Relaxed structures from a DFT study of CH3CHC adsorbed on Si-terminated hexagonal MoSi2(10-11)

They can include metastable forms and reference structures, such as a clean host or a free molecule. Learned potentials proposed many of the starting structures, and made any amorphous part.

A slab (C3H4Mo18Si42), relaxed in rev-vdW-DF2 with the first 27 atoms held:
67
Lattice="10.3614 0 0 -1.1248 10.3002 0 0 0 22.5" pbc="T T F"
Si 4.466 0.665 6
Si 9.451 2.389 6.018
Si 7.545 4.098 6
Si 2.169 5.822 6.018
Si 0.262 7.532 6
Si 5.248 9.255 6.018
Si 1.502 1.751 6.596
Si 4.58 5.184 6.596
Si 7.659 8.617 6.596
Si 7.383 1.099 7.139
Mo 5.476 2.832 7.148
Si 0.1 4.532 7.139
Mo 8.555 6.265 7.148
Si 3.179 7.965 7.139
Mo 1.273 9.699 7.148
Mo 9.818 0.487 7.717
Mo 2.536 3.92 7.717
Mo 5.614 7.354 7.717
Si 3.408 1.566 8.296
Mo 8.417 3.292 8.287
Si 6.487 4.999 8.296
Mo 1.134 6.726 8.287
Si -0.796 8.433 8.296
Mo 4.213 10.159 8.287
Si 0.491 2.657 8.839
Si 3.57 6.09 8.839
Si 6.649 9.524 8.839
Si 1.395 0.371 9.37
Si 6.361 2.103 9.43
Si 4.472 3.796 9.354
Si 9.421 5.568 9.414
Si 7.544 7.24 9.389
Si 2.147 8.966 9.418
Si 8.743 1.47 10.112
Si 1.47 4.914 10.069
Si 4.541 8.342 10.056
Mo 2.296 2.557 10.545
Mo 5.438 5.976 10.471
Mo 8.512 9.428 10.482
Si 4.284 0.828 10.563
Si 0.083 7.68 10.601
Si 7.363 4.22 10.66
Mo 9.803 3.622 11.027
Mo 6.713 0.169 11.211
Mo 2.51 7.038 11.156
Mo 5.236 3.05 11.6
Mo 8.355 6.487 11.633
Mo 1.075 9.9 11.613
Si 3.432 4.723 11.729
Si 0.301 1.194 11.83
Si 6.358 8.018 11.78
Si 3.475 9.248 12.232
Si 0.416 5.768 12.272
Si 7.536 2.34 12.385
Si 3.322 1.68 12.777
Si 6.252 5.155 12.846
Si -0.878 8.585 12.834
Si 7.477 9.899 12.831
Si 1.252 3.517 12.935
Si 4.481 6.801 12.869
C 10.022 2.516 13.004
C 8.777 2.693 13.835
H 8.642 3.777 14.019
H 8.785 0.873 15.066
C 8.667 1.964 15.169
H 7.69 2.157 15.639
H 9.457 2.314 15.853

A slab (C3H4Mo18Si42), relaxed in rev-vdW-DF2 with the first 27 atoms held:
67
Lattice="10.3614 0 0 -1.1248 10.3002 0 0 0 22.5" pbc="T T F"
Si 4.466 0.665 6
Si 9.451 2.389 6.018
Si 7.545 4.098 6
Si 2.169 5.822 6.018
Si 0.262 7.532 6
Si 5.248 9.255 6.018
Si 1.502 1.751 6.596
Si 4.58 5.184 6.596
Si 7.659 8.617 6.596
Si 7.383 1.099 7.139
Mo 5.476 2.832 7.148
Si 0.1 4.532 7.139
Mo 8.555 6.265 7.148
Si 3.179 7.965 7.139
Mo 1.273 9.699 7.148
Mo 9.818 0.487 7.717
Mo 2.536 3.92 7.717
Mo 5.614 7.354 7.717
Si 3.408 1.566 8.296
Mo 8.417 3.292 8.287
Si 6.487 4.999 8.296
Mo 1.134 6.726 8.287
Si -0.796 8.433 8.296
Mo 4.213 10.159 8.287
Si 0.491 2.657 8.839
Si 3.57 6.09 8.839
Si 6.649 9.524 8.839
Si 1.393 0.371 9.365
Si 6.357 2.101 9.428
Si 4.46 3.807 9.36
Si 9.441 5.539 9.423
Si 7.545 7.241 9.377
Si 2.164 8.959 9.426
Si 8.77 1.477 10.056
Si 1.492 4.923 10.083
Si 4.577 8.334 10.088
Mo 2.346 2.557 10.48
Mo 5.432 5.972 10.504
Mo 8.495 9.428 10.488
Si 4.271 0.827 10.568
Si 7.351 4.24 10.574
Si 0.082 7.712 10.585
Mo 6.701 0.202 11.167
Mo 9.799 3.641 11.161
Mo 2.517 7.072 11.2
Mo 5.213 2.999 11.619
Mo 8.351 6.492 11.602
Mo 1.047 9.924 11.606
Si 0.286 1.276 11.845
Si 3.384 4.717 11.823
Si 6.455 8.148 11.861
Si 0.383 5.856 12.222
Si 3.475 9.312 12.224
Si 7.686 2.439 12.331
Si 3.112 1.704 12.797
Si 1.496 3.479 12.823
Si 9.379 8.606 12.828
Si 8.766 0.029 12.855
Si 6.498 5.311 12.927
Si 4.616 6.831 12.858
C 6.49 3.462 13.418
C 5.467 2.913 14.209
H 6.165 0.865 14.422
H 4.725 3.612 14.615
C 5.619 1.633 14.986
H 4.651 1.217 15.3
H 6.198 1.859 15.899

A slab (C3H4Mo18Si42), relaxed in rev-vdW-DF2 with the first 27 atoms held:
67
Lattice="10.3614 0 0 -1.1248 10.3002 0 0 0 22.5" pbc="T T F"
Si 4.466 0.665 6
Si 9.451 2.389 6.018
Si 7.545 4.098 6
Si 2.169 5.822 6.018
Si 0.262 7.532 6
Si 5.248 9.255 6.018
Si 1.502 1.751 6.596
Si 4.58 5.184 6.596
Si 7.659 8.617 6.596
Si 7.383 1.099 7.139
Mo 5.476 2.832 7.148
Si 0.1 4.532 7.139
Mo 8.555 6.265 7.148
Si 3.179 7.965 7.139
Mo 1.273 9.699 7.148
Mo 9.818 0.487 7.717
Mo 2.536 3.92 7.717
Mo 5.614 7.354 7.717
Si 3.408 1.566 8.296
Mo 8.417 3.292 8.287
Si 6.487 4.999 8.296
Mo 1.134 6.726 8.287
Si -0.796 8.433 8.296
Mo 4.213 10.159 8.287
Si 0.491 2.657 8.839
Si 3.57 6.09 8.839
Si 6.649 9.524 8.839
Si 1.387 0.375 9.378
Si 6.367 2.091 9.427
Si 4.472 3.804 9.365
Si 9.435 5.536 9.428
Si 7.538 7.241 9.358
Si 2.159 8.973 9.423
Si 8.78 1.469 10.091
Si 1.488 4.908 10.054
Si 4.571 8.358 10.082
Mo 2.337 2.561 10.488
Mo 5.425 5.992 10.478
Mo 8.511 9.407 10.505
Si 4.285 0.844 10.587
Si 7.349 4.261 10.568
Si 0.066 7.68 10.573
Mo 6.722 0.206 11.204
Mo 9.779 3.639 11.172
Mo 2.515 7.073 11.156
Mo 5.249 3.057 11.606
Mo 8.288 6.436 11.619
Mo 1.069 9.923 11.604
Si 3.358 4.705 11.848
Si 6.462 8.152 11.819
Si 0.301 1.284 11.86
Si 7.68 2.451 12.233
Si 3.463 9.286 12.223
Si 0.4 5.874 12.298
Si 3.216 1.742 12.83
Si 6.191 5.132 12.795
Si 4.57 6.908 12.818
Si 1.476 3.463 12.86
Si 7.713 10.268 12.852
Si -0.771 8.735 12.956
C 9.579 6.876 13.416
C 8.604 6.229 14.193
H 8.737 5.15 14.351
H 7.487 7.941 14.936
C 7.766 6.92 15.233
H 6.851 6.36 15.467
H 8.362 6.991 16.16

A slab (C3H4Mo18Si42), relaxed in rev-vdW-DF2 with the first 27 atoms held:
67
Lattice="10.3614 0 0 -1.1248 10.3002 0 0 0 22.5" pbc="T T F"
Si 4.466 0.665 6
Si 9.451 2.389 6.018
Si 7.545 4.098 6
Si 2.169 5.822 6.018
Si 0.262 7.532 6
Si 5.248 9.255 6.018
Si 1.502 1.751 6.596
Si 4.58 5.184 6.596
Si 7.659 8.617 6.596
Si 7.383 1.099 7.139
Mo 5.476 2.832 7.148
Si 0.1 4.532 7.139
Mo 8.555 6.265 7.148
Si 3.179 7.965 7.139
Mo 1.273 9.699 7.148
Mo 9.818 0.487 7.717
Mo 2.536 3.92 7.717
Mo 5.614 7.354 7.717
Si 3.408 1.566 8.296
Mo 8.417 3.292 8.287
Si 6.487 4.999 8.296
Mo 1.134 6.726 8.287
Si -0.796 8.433 8.296
Mo 4.213 10.159 8.287
Si 0.491 2.657 8.839
Si 3.57 6.09 8.839
Si 6.649 9.524 8.839
Si 1.416 0.351 9.355
Si 6.355 2.111 9.426
Si 4.467 3.804 9.386
Si 9.437 5.577 9.422
Si 7.537 7.236 9.388
Si 2.162 8.94 9.422
Si 8.729 1.45 10.008
Si 1.464 4.908 10.078
Si 4.568 8.335 10.068
Si 4.306 0.819 10.529
Mo 5.437 5.98 10.474
Mo 8.503 9.43 10.48
Mo 2.302 2.552 10.597
Si 7.346 4.261 10.61
Si 0.083 7.692 10.62
Mo 9.752 3.605 11.018
Mo 6.739 0.162 11.197
Mo 2.518 7.034 11.179
Si 0.303 1.22 11.62
Mo 5.295 3.051 11.64
Mo 8.353 6.514 11.638
Mo 1.084 9.891 11.622
Si 3.408 4.676 11.822
Si 6.442 8.107 11.809
Si 3.495 9.229 12.223
Si 7.705 2.348 12.258
Si 0.368 5.776 12.285
Si 3.513 1.538 12.751
Si 6.324 5.197 12.841
Si 4.531 6.816 12.837
Si 9.389 8.671 12.837
Si 8.723 0.031 12.855
Si 1.237 3.593 12.875
C 9.506 2.053 12.955
C 0 2.598 14.086
H 0.522 1.786 14.619
H 9.167 4.366 14.555
C 9.651 3.52 15.07
H 8.866 2.959 15.605
H -0.011 3.926 15.814

A slab (C3H4Mo18Si42), relaxed in rev-vdW-DF2 with the first 27 atoms held:
67
Lattice="10.3614 0 0 -1.1248 10.3002 0 0 0 22.5" pbc="T T F"
Si 4.466 0.665 6
Si 9.451 2.389 6.018
Si 7.545 4.098 6
Si 2.169 5.822 6.018
Si 0.262 7.532 6
Si 5.248 9.255 6.018
Si 1.502 1.751 6.596
Si 4.58 5.184 6.596
Si 7.659 8.617 6.596
Si 7.383 1.099 7.139
Mo 5.476 2.832 7.148
Si 0.1 4.532 7.139
Mo 8.555 6.265 7.148
Si 3.179 7.965 7.139
Mo 1.273 9.699 7.148
Mo 9.818 0.487 7.717
Mo 2.536 3.92 7.717
Mo 5.614 7.354 7.717
Si 3.408 1.566 8.296
Mo 8.417 3.292 8.287
Si 6.487 4.999 8.296
Mo 1.134 6.726 8.287
Si -0.796 8.433 8.296
Mo 4.213 10.159 8.287
Si 0.491 2.657 8.839
Si 3.57 6.09 8.839
Si 6.649 9.524 8.839
Si 1.386 0.375 9.388
Si 6.351 2.099 9.415
Si 4.476 3.804 9.367
Si 9.442 5.534 9.431
Si 7.55 7.226 9.355
Si 2.139 9.001 9.413
Si 8.742 1.476 10.05
Si 1.462 4.907 10.121
Si 4.545 8.344 10.069
Mo 2.357 2.562 10.483
Mo 5.375 5.988 10.546
Mo 8.515 9.409 10.47
Si 4.289 0.813 10.592
Si 7.369 4.259 10.562
Si 0.077 7.654 10.656
Mo 2.507 7.068 11.041
Mo 6.713 0.168 11.151
Mo 9.796 3.597 11.207
Mo 5.29 3.028 11.607
Mo 8.32 6.483 11.603
Mo 1.071 9.93 11.632
Si 6.511 8.153 11.726
Si 0.182 1.143 11.772
Si 3.395 4.621 11.813
Si 7.688 2.373 12.23
Si 3.5 9.202 12.265
Si 0.268 5.784 12.389
Si 3.349 1.721 12.825
Si 1.305 2.981 12.849
Si 6.414 5.102 12.772
Si 9.332 8.598 12.838
Si 4.307 6.942 12.944
Si 7.546 10.23 12.872
C 2.745 5.901 13.007
C 1.515 5.925 13.884
H 1.532 8.072 14.318
H 1.419 4.997 14.483
C 1.42 7.111 14.839
H 0.454 7.118 15.364
H 2.22 7.036 15.595
